Relaxed point defects in Mg2GeO4 (Pnma)

Each is one defect in a periodic cell, named by the atoms that it adds and removes. Nearby atoms may have rearranged, and its site needn't be the most stable one. Unless it was free, the lattice is the bulk crystal's, which may come from another functional.

One interstitial Cl atom (ClGe16Mg32O64, charge -1), loosely relaxed in r2SCAN:
113
Lattice="0 -6.0233 -9.8264 0 6.0233 -9.8264 10.2933 -6.0233 0" pbc="T T T"
Ge 0.976 -1.544 -17.496
Mg 5.184 -3.041 -17.19
Ge 9.265 -4.686 -16.964
O 8.198 -3.472 -16.381
O 6.04 -1.518 -16.154
O 0.588 1.469 -16.12
O 8.678 -6.096 -16.047
O 5.73 -4.582 -15.877
O 3.439 -3.14 -15.888
O 3.43 0.112 -15.897
O 0.971 -1.534 -15.747
Ge 4.152 -4.531 -15.037
Mg 10.272 -6.079 -14.761
Mg 7.424 -4.527 -14.76
Mg 2.837 -1.519 -14.781
Ge 6.101 -1.549 -14.393
O 9.386 -4.533 -13.769
O 6.866 -6.151 -13.609
O 6.615 -3.047 -13.574
O 4.466 -1.487 -13.588
O 9.666 -7.51 -13.419
O 1.694 -2.887 -13.44
O 1.685 -0.096 -13.442
O 4.179 -4.529 -13.288
Ge 0.967 -1.497 -12.595
Mg 5.174 -6.017 -12.308
Mg 2.338 -4.466 -12.316
Mg 5.092 -3.01 -12.274
Mg 5.105 -0.002 -12.288
Mg 2.301 1.512 -12.282
Mg 8.009 -7.619 -12.249
Mg 8.002 -1.4 -12.142
Ge 9.323 -4.533 -12.014
O 6.096 -7.535 -11.299
O 6.065 -1.514 -11.26
O 8.677 -9.233 -11.195
O 8.583 -5.911 -11.154
O 0.665 -4.601 -11.167
O 8.643 -3.102 -11.197
O 0.624 1.461 -11.164
O 3.485 -5.948 -10.963
O 5.775 -4.514 -10.959
O 3.433 -3.153 -10.971
O 3.429 0.112 -10.974
O 5.757 1.497 -10.97
O 3.455 2.898 -10.974
O 8.416 0.175 -10.946
O 0.943 -1.52 -10.845
O 1.123 4.465 -10.707
Ge 4.181 -4.542 -10.128
Ge 4.172 1.502 -10.131
Mg 0.001 -3.071 -9.88
Mg 2.821 -1.516 -9.855
Mg 0.06 2.98 -9.854
Mg 2.886 -7.553 -9.777
Mg 10.27 -6.048 -9.826
Mg 7.464 -4.518 -9.813
Mg 7.474 1.537 -9.816
Mg 0.026 5.972 -9.831
Ge 6.098 -7.512 -9.548
Ge 6.115 -1.487 -9.513
O 9.426 -10.608 -8.866
O 9.364 -4.495 -8.865
O 6.812 -8.912 -8.742
O 4.524 -7.533 -8.666
O 6.81 -6.121 -8.711
O 6.844 -2.894 -8.687
O 4.505 -1.517 -8.696
O 6.821 -0.109 -8.634
O 9.657 -7.562 -8.476
O 1.723 -6.174 -8.486
O 1.71 -2.909 -8.541
O 9.683 -1.546 -8.529
O 1.686 -0.132 -8.539
O 1.71 3.077 -8.484
O 4.195 -4.526 -8.378
O 4.194 1.498 -8.385
Ge 0.979 -1.527 -7.682
Mg 5.164 -6.031 -7.352
Mg 2.304 -4.542 -7.422
Mg 5.127 -3.02 -7.375
Mg 7.969 -1.544 -7.375
Mg 5.128 -0.012 -7.366
Mg 2.307 1.472 -7.388
Mg 7.952 -7.584 -7.314
Ge 9.292 -4.459 -7.11
O 8.374 -5.751 -6.4
O 6.066 -1.532 -6.367
O 0.595 1.47 -6.25
O 8.639 -3.049 -6.242
O 3.389 -3.142 -6.053
O 3.427 0.119 -6.102
O 5.738 -4.494 -6.04
O 1.028 -1.518 -5.927
Ge 4.145 -4.526 -5.215
Mg 2.888 -1.464 -4.969
Mg 7.445 -4.547 -4.903
Mg 0.287 -3.17 -4.942
Mg 10.253 -2.994 -4.917
Cl 8.759 -7.772 -4.762
Mg 0.088 0.062 -4.838
Ge 6.148 -1.522 -4.619
O 9.3 -4.446 -3.941
O 6.84 -2.92 -3.77
O 4.539 -1.514 -3.799
O 6.734 -6.117 -3.72
O 1.95 -0.103 -3.662
O 4.143 -4.493 -3.465
O 1.604 -2.813 -3.51
O 9.887 -6.651 -2.835
Ge 1.182 -1.323 -2.609
Mg 5.154 -3.021 -2.467
Ge 9.346 -4.729 -2.185

One interstitial Cl atom (ClGe16Mg32O64, charge +1), loosely relaxed in r2SCAN:
113
Lattice="0 -6.0233 -9.8264 0 6.0233 -9.8264 10.2933 -6.0233 0" pbc="T T T"
Ge 0.949 -1.491 -17.485
Mg 5.2 -3.014 -17.212
Ge 9.316 -4.539 -16.887
O 6.117 -1.498 -16.181
O 0.633 1.533 -16.077
O 8.616 -5.944 -16.027
O 8.584 -3.154 -16.035
O 5.82 -4.547 -15.886
O 3.606 -3.034 -15.918
O 3.422 0.161 -15.913
O 0.86 -1.421 -15.74
Ge 4.218 -4.482 -15.068
Mg 2.888 -1.428 -14.823
Mg 7.474 -4.522 -14.696
Mg 10.29 -3.018 -14.747
Mg 0.08 0.097 -14.729
Ge 6.113 -1.549 -14.433
O 9.356 -4.513 -13.713
O 6.86 -6.123 -13.568
O 6.825 -2.934 -13.574
O 4.513 -1.502 -13.614
O 1.751 -0.092 -13.454
O 9.697 -7.416 -13.288
O 4.198 -4.541 -13.313
O 1.981 -2.818 -13.228
Ge 1.031 -1.425 -12.547
Mg 5.162 -6.024 -12.29
Mg 5.114 -3.024 -12.282
Mg 5.147 -0.016 -12.298
Mg 2.339 1.518 -12.297
Mg 7.957 -7.483 -12.164
Mg 2.356 -4.654 -12.211
Mg 7.96 -1.534 -12.233
Ge 9.321 -4.518 -11.963
O 6.094 -7.536 -11.269
O 6.072 -1.521 -11.279
O 0.599 -4.535 -11.197
O 8.59 -9.147 -11.117
O 8.59 -5.894 -11.096
O 8.606 -3.129 -11.111
O 8.572 0.091 -11.105
O 0.638 1.479 -11.15
O 3.47 -5.928 -10.961
O 5.787 -4.535 -10.967
O 3.457 0.104 -10.994
O 5.794 1.506 -10.985
O 3.452 2.891 -10.981
O 3.46 -3.155 -10.95
O 0.965 -1.515 -10.819
O 0.952 4.482 -10.818
Ge 4.196 1.495 -10.157
Ge 4.206 -4.535 -10.112
Mg 2.837 -7.539 -9.833
Mg 7.456 -4.514 -9.81
Mg -0.001 -3.029 -9.823
Mg 2.846 -1.526 -9.839
Mg 0.007 -0.017 -9.819
Mg 10.283 -0.023 -9.835
Mg 7.453 1.5 -9.782
Mg 0.004 2.999 -9.805
Ge 6.125 -7.517 -9.515
Ge 6.1 -1.512 -9.535
O 9.344 -10.558 -8.811
O 9.35 -4.544 -8.828
O 6.859 -8.912 -8.678
O 4.527 -7.528 -8.692
O 6.851 -6.129 -8.667
O 6.83 -2.9 -8.692
O 4.513 -1.502 -8.687
O 6.839 -0.123 -8.686
O 1.723 -0.159 -8.555
O 9.669 -7.527 -8.486
O 1.695 -6.15 -8.535
O 1.688 -2.917 -8.532
O 9.655 -1.512 -8.514
O 1.677 3.112 -8.467
O 4.212 -4.523 -8.368
O 4.236 1.505 -8.409
Ge 0.985 -1.525 -7.668
Mg 2.384 1.448 -7.514
Mg 5.145 -6.026 -7.359
Mg 2.309 -4.522 -7.425
Mg 5.149 -3.006 -7.371
Mg 7.951 -1.474 -7.429
Mg 5.157 -0.001 -7.376
Mg 7.977 -7.574 -7.343
Ge 9.245 -4.594 -7.1
O 8.497 -3.18 -6.35
O 6.107 -1.496 -6.372
O 0.641 1.237 -6.4
O 8.548 -5.942 -6.191
O 3.442 -3.083 -6.08
O 3.446 0.167 -6.085
O 5.748 -4.512 -6.041
O 0.935 -1.517 -5.917
Ge 4.14 -4.475 -5.228
Mg 10.204 -6.099 -4.859
Mg 7.345 -4.642 -4.878
Mg 2.836 -1.474 -4.943
Cl 1.296 2.219 -4.858
Mg 9.469 -2.713 -4.795
Ge 6.153 -1.475 -4.626
O 9.166 -4.538 -3.894
O 7.011 -2.834 -3.841
O 4.56 -1.536 -3.795
O 6.837 -6.192 -3.739
O 9.655 -7.567 -3.559
O 1.683 -2.962 -3.619
O 1.722 -0.212 -3.559
O 4.231 -4.504 -3.48
Ge 0.975 -1.589 -2.738
Mg 5.154 -3.005 -2.455
Ge 9.259 -4.541 -2.139

One interstitial Cl atom (ClGe16Mg32O64, charge +3), loosely relaxed in r2SCAN:
113
Lattice="0 -6.0233 -9.8264 0 6.0233 -9.8264 10.2933 -6.0233 0" pbc="T T T"
Ge 0.97 -1.52 -17.516
Mg 5.146 -3.009 -17.199
Ge 9.296 -4.639 -16.95
O 8.382 -3.166 -16.278
O 0.597 1.298 -16.195
O 8.525 -5.943 -16.043
O 3.448 -3.122 -15.908
O 3.487 0.035 -15.873
O 5.778 -4.495 -15.808
O 0.94 -1.539 -15.765
Ge 4.153 -4.491 -15.029
Mg 7.443 -4.804 -14.756
Cl 8.917 -2.289 -14.808
Mg 2.818 -1.552 -14.791
Mg 10.222 -6.158 -14.75
Mg 0.01 -3.01 -14.727
Ge 6.159 -1.332 -14.523
O 7.471 -2.695 -13.983
O 9.435 -4.603 -13.765
O 6.834 -6.195 -13.554
O 4.673 -1.654 -13.631
O 1.698 -0.074 -13.453
O 9.673 -7.561 -13.391
O 1.752 -2.854 -13.428
O 4.204 -4.501 -13.277
O 4.192 1.449 -13.259
Ge 0.991 -1.478 -12.578
Mg 5.125 -6.029 -12.275
Mg 2.279 -4.496 -12.289
Mg 7.971 -7.527 -12.221
Mg 5.171 0.017 -12.236
Mg 2.35 1.46 -12.172
Mg 4.911 -2.976 -12.141
Ge 9.35 -4.546 -12.007
Mg 7.973 -1.391 -12.037
O 6.056 -7.528 -11.287
O 6.081 -1.543 -11.285
O 0.61 -4.502 -11.156
O 8.593 -3.128 -11.214
O 8.587 -9.108 -11.101
O 8.579 -5.893 -11.136
O 8.57 0.193 -11.073
O 0.626 1.504 -11.13
O 3.421 -5.936 -10.981
O 5.716 -4.479 -10.962
O 3.349 -3.158 -10.913
O 3.476 0.079 -10.94
O 5.781 1.489 -10.94
O 3.454 2.861 -10.938
O 0.952 -1.474 -10.829
O 0.893 4.54 -10.819
Ge 4.126 -4.557 -10.11
Ge 4.195 1.484 -10.089
Mg 7.444 -4.514 -9.852
Mg 10.291 -12.019 -9.825
Mg 10.283 -9.002 -9.839
Mg 2.81 -7.567 -9.845
Mg 10.284 -6.002 -9.821
Mg 10.267 -3.009 -9.83
Mg 2.806 -1.506 -9.801
Mg 7.44 1.549 -9.794
Ge 6.045 -7.52 -9.549
Ge 6.105 -1.489 -9.514
O 9.318 -10.516 -8.835
O 9.318 -4.497 -8.828
O 6.812 -8.878 -8.688
O 4.472 -7.526 -8.681
O 6.768 -6.099 -8.725
O 6.87 -2.883 -8.7
O 4.516 -1.536 -8.676
O 6.827 -0.104 -8.664
O 1.706 -6.17 -8.561
O 9.645 -7.501 -8.504
O 1.648 -2.907 -8.476
O 9.648 -1.467 -8.489
O 1.694 -0.128 -8.465
O 1.666 3.108 -8.544
O 4.173 -4.496 -8.356
O 4.207 1.49 -8.344
Ge 0.93 -1.505 -7.654
Mg 7.912 -7.352 -7.541
Mg 2.31 -4.582 -7.505
Mg 5.085 -6.02 -7.395
Mg 5.25 -3.046 -7.432
Mg 7.957 -1.544 -7.37
Mg 2.308 1.528 -7.407
Mg 5.127 -0.012 -7.345
Ge 9.307 -4.465 -7.083
O 6.122 -7.476 -6.411
O 8.555 -5.849 -6.254
O 6.052 -1.528 -6.338
O 8.583 -3.094 -6.203
O 0.619 1.518 -6.249
O 5.685 -4.443 -6.017
O 3.435 0.128 -6.04
O 0.821 -1.603 -5.865
O 3.041 -3.28 -5.846
Ge 4.101 -4.562 -5.177
Mg 1.084 -3.488 -5.037
Mg 7.47 -4.444 -4.893
Mg 2.895 -1.387 -4.864
Mg 0.054 0.113 -4.917
Ge 6.113 -1.567 -4.586
O 9.349 -4.489 -3.891
O 4.515 -1.536 -3.768
O 6.856 -6.078 -3.728
O 6.842 -2.927 -3.723
O 1.684 -0.104 -3.627
O 9.585 -7.312 -3.459
O 1.788 -2.848 -3.416
Ge 0.986 -1.458 -2.715
Mg 5.128 -3.034 -2.43
Ge 9.296 -4.462 -2.14

One interstitial Cl atom (ClGe16Mg32O64, atomic moments summing to 0.9 μB), relaxed in r2SCAN:
113
Lattice="0 -6.0233 -9.8264 0 6.0233 -9.8264 10.2933 -6.0233 0" pbc="T T T"
Ge 0.952 -1.501 -17.48
Mg 5.202 -3.021 -17.213
Ge 9.313 -4.541 -16.889
O 6.114 -1.508 -16.187
O 0.623 1.501 -16.07
O 8.608 -5.943 -16.035
O 8.586 -3.154 -16.039
O 5.816 -4.554 -15.888
O 3.638 -3.01 -15.927
O 3.409 0.132 -15.889
O 0.862 -1.49 -15.725
Ge 4.203 -4.473 -15.073
Mg 2.886 -1.472 -14.759
Mg 7.46 -4.524 -14.697
Mg 0.047 0.068 -14.725
Mg 0.001 2.996 -14.743
Ge 6.143 -1.519 -14.438
O 9.332 -4.514 -13.723
O 6.866 -6.148 -13.579
O 6.84 -2.914 -13.583
O 4.554 -1.463 -13.616
O 1.66 0 -13.443
O 9.713 -7.504 -13.334
O 4.233 -4.525 -13.315
O 2.182 -2.601 -13.053
Ge 1.028 -1.378 -12.52
Mg 5.154 -6.023 -12.296
Mg 5.106 -2.999 -12.283
Mg 5.159 -0.002 -12.295
Mg 2.323 1.527 -12.288
Mg 7.971 -7.513 -12.213
Mg 2.362 -4.581 -12.246
Mg 7.971 -1.504 -12.248
Ge 9.314 -4.507 -11.974
O 6.093 -7.533 -11.273
O 6.082 -1.51 -11.271
O 0.616 -4.505 -11.194
O 8.583 -9.147 -11.114
O 8.583 -5.901 -11.141
O 8.589 -3.111 -11.142
O 8.592 0.115 -11.118
O 0.618 1.51 -11.132
O 3.466 -5.919 -10.954
O 5.784 -4.539 -10.977
O 3.457 0.103 -11.003
O 5.785 1.506 -10.971
O 3.446 2.889 -10.979
O 3.497 -3.143 -10.896
O 0.907 -1.472 -10.79
O 0.931 4.483 -10.805
Ge 4.182 1.491 -10.15
Ge 4.213 -4.544 -10.096
Mg 10.283 -9.018 -9.806
Mg 2.828 -7.541 -9.839
Mg 10.279 -6.007 -9.811
Mg 7.431 -4.512 -9.842
Mg 10.256 -3.01 -9.801
Mg 2.832 -1.526 -9.839
Mg 7.46 1.501 -9.796
Ge 6.119 -7.517 -9.523
Ge 6.097 -1.511 -9.526
O 9.241 -4.516 -8.892
O 9.344 -10.543 -8.813
O 6.862 -8.908 -8.682
O 4.522 -7.535 -8.698
O 6.83 -6.122 -8.679
O 6.819 -2.906 -8.688
O 4.513 -1.5 -8.676
O 6.844 -0.124 -8.681
O 1.789 -0.179 -8.614
O 9.662 -7.468 -8.456
O 1.691 -6.147 -8.514
O 1.654 -2.896 -8.504
O 9.653 -1.496 -8.501
O 1.673 3.115 -8.479
O 4.224 1.505 -8.403
O 4.206 -4.535 -8.349
Ge 0.99 -1.457 -7.657
Mg 2.331 1.439 -7.505
Mg 2.296 -4.5 -7.409
Mg 5.139 -3.014 -7.361
Mg 7.954 -1.496 -7.398
Mg 5.152 -0.005 -7.367
Mg 7.963 -7.576 -7.333
Mg 5.132 -6.041 -7.346
Ge 9.158 -4.648 -7.157
O 0.523 0.997 -6.678
O 6.105 -1.515 -6.363
O 8.539 -3.191 -6.325
O 8.422 -5.937 -6.179
O 3.437 -3.103 -6.065
O 3.466 0.151 -6.09
O 5.737 -4.524 -6.029
O 0.957 -1.547 -5.903
Ge 4.13 -4.502 -5.214
Mg 10.22 -6.072 -4.922
Mg 7.371 -4.59 -4.869
Mg 9.8 -2.794 -4.919
Mg 2.833 -1.481 -4.926
Cl 1.475 2.017 -4.812
Ge 6.136 -1.5 -4.615
O 9.21 -4.512 -3.91
O 6.9 -2.882 -3.784
O 4.54 -1.522 -3.789
O 6.862 -6.166 -3.728
O 9.665 -7.536 -3.577
O 1.654 -2.984 -3.606
O 4.214 -4.506 -3.467
O 1.799 -0.262 -3.504
Ge 0.971 -1.596 -2.729
Mg 5.156 -3.009 -2.46
Ge 9.286 -4.514 -2.155
Mg 0 -0.002 -0.01

One interstitial Cl atom (ClGe16Mg32O64, charge +2, atomic moments summing to 0.9 μB), loosely relaxed in r2SCAN:
113
Lattice="0 -6.0233 -9.8264 0 6.0233 -9.8264 10.2933 -6.0233 0" pbc="T T T"
Ge 0.964 -1.52 -17.508
Mg 5.166 -2.998 -17.203
Ge 9.274 -4.636 -16.932
O 8.391 -3.209 -16.206
O 6.103 -1.482 -16.172
O 0.599 1.352 -16.182
O 8.524 -5.942 -16.015
O 5.772 -4.507 -15.871
O 3.459 -3.077 -15.911
O 3.434 0.083 -15.914
O 0.918 -1.515 -15.758
Ge 4.174 -4.452 -15.049
Mg 2.803 -1.511 -14.782
Mg 10.276 -9.026 -14.728
Mg 10.217 -6.097 -14.743
Mg 7.352 -4.647 -14.66
Cl 9.111 -2.358 -14.745
Ge 6.076 -1.523 -14.423
O 9.25 -4.626 -13.719
O 6.837 -6.205 -13.556
O 6.749 -2.958 -13.581
O 4.481 -1.501 -13.598
O 1.646 -0.068 -13.452
O 9.642 -7.536 -13.396
O 1.692 -2.868 -13.44
O 4.181 -4.526 -13.301
Ge 0.964 -1.483 -12.587
Mg 5.136 -6.035 -12.285
Mg 2.306 -4.473 -12.296
Mg 5.1 -3.016 -12.261
Mg 5.122 -0.004 -12.267
Mg 7.964 -7.536 -12.217
Mg 2.323 1.462 -12.212
Mg 7.886 -1.437 -12.126
Ge 9.287 -4.523 -11.957
O 6.07 -7.536 -11.275
O 0.621 -4.521 -11.152
O 8.581 -3.099 -11.156
O 6.045 -1.507 -11.245
O 0.598 1.512 -11.151
O 8.598 -9.133 -11.111
O 8.566 -5.903 -11.1
O 8.571 0.149 -11.099
O 3.435 -5.922 -10.984
O 5.762 -4.523 -10.961
O 3.427 -3.14 -10.975
O 3.441 0.115 -10.967
O 5.769 1.493 -10.953
O 3.444 2.887 -10.959
O 0.939 -1.491 -10.838
O 0.93 4.524 -10.814
Ge 4.164 -4.534 -10.14
Ge 4.178 1.503 -10.113
Mg 2.841 -1.507 -9.875
Mg 10.288 -9.022 -9.824
Mg 2.83 -7.545 -9.838
Mg 10.285 -6.006 -9.827
Mg 7.434 -4.511 -9.794
Mg 10.272 -3.006 -9.822
Mg 10.279 0.003 -9.832
Mg 7.438 1.527 -9.803
Ge 6.085 -7.515 -9.534
Ge 6.095 -1.486 -9.497
O 9.325 -10.538 -8.828
O 9.324 -4.503 -8.817
O 6.842 -8.887 -8.683
O 4.501 -7.519 -8.684
O 6.812 -6.119 -8.677
O 6.84 -2.885 -8.674
O 4.498 -1.511 -8.666
O 6.834 -0.105 -8.65
O 1.697 -6.176 -8.565
O 1.714 -0.075 -8.564
O 9.68 -7.511 -8.462
O 1.694 -2.899 -8.512
O 9.644 -1.485 -8.487
O 1.673 3.117 -8.537
O 4.197 -4.51 -8.383
O 4.214 1.518 -8.37
Ge 1.021 -1.458 -7.711
Mg 7.925 -7.41 -7.45
Mg 2.337 -4.606 -7.532
Mg 5.117 -6.033 -7.364
Mg 5.192 -3.034 -7.407
Mg 5.139 0.014 -7.354
Mg 2.327 1.539 -7.422
Mg 7.949 -1.54 -7.349
Ge 9.317 -4.483 -7.071
O 6.042 -1.53 -6.34
O 0.634 1.541 -6.256
O 8.6 -5.886 -6.226
O 8.571 -3.121 -6.2
O 3.451 0.19 -6.088
O 5.704 -4.465 -6.027
O 3.158 -3.227 -5.913
O 1.113 -1.429 -5.948
Ge 4.121 -4.565 -5.19
Mg 1.208 -3.289 -5.233
Mg 7.45 -4.549 -4.867
Mg 2.961 -1.297 -4.917
Mg 0.112 0.093 -4.939
Ge 6.136 -1.574 -4.591
O 9.36 -4.526 -3.895
O 4.53 -1.536 -3.774
O 6.842 -6.182 -3.741
O 6.844 -2.954 -3.733
O 1.722 -0.113 -3.612
O 1.763 -2.889 -3.471
O 9.643 -7.367 -3.431
O 4.177 -4.545 -3.448
Ge 1.046 -1.482 -2.71
Mg 5.132 -3.033 -2.44
Ge 9.307 -4.499 -2.142
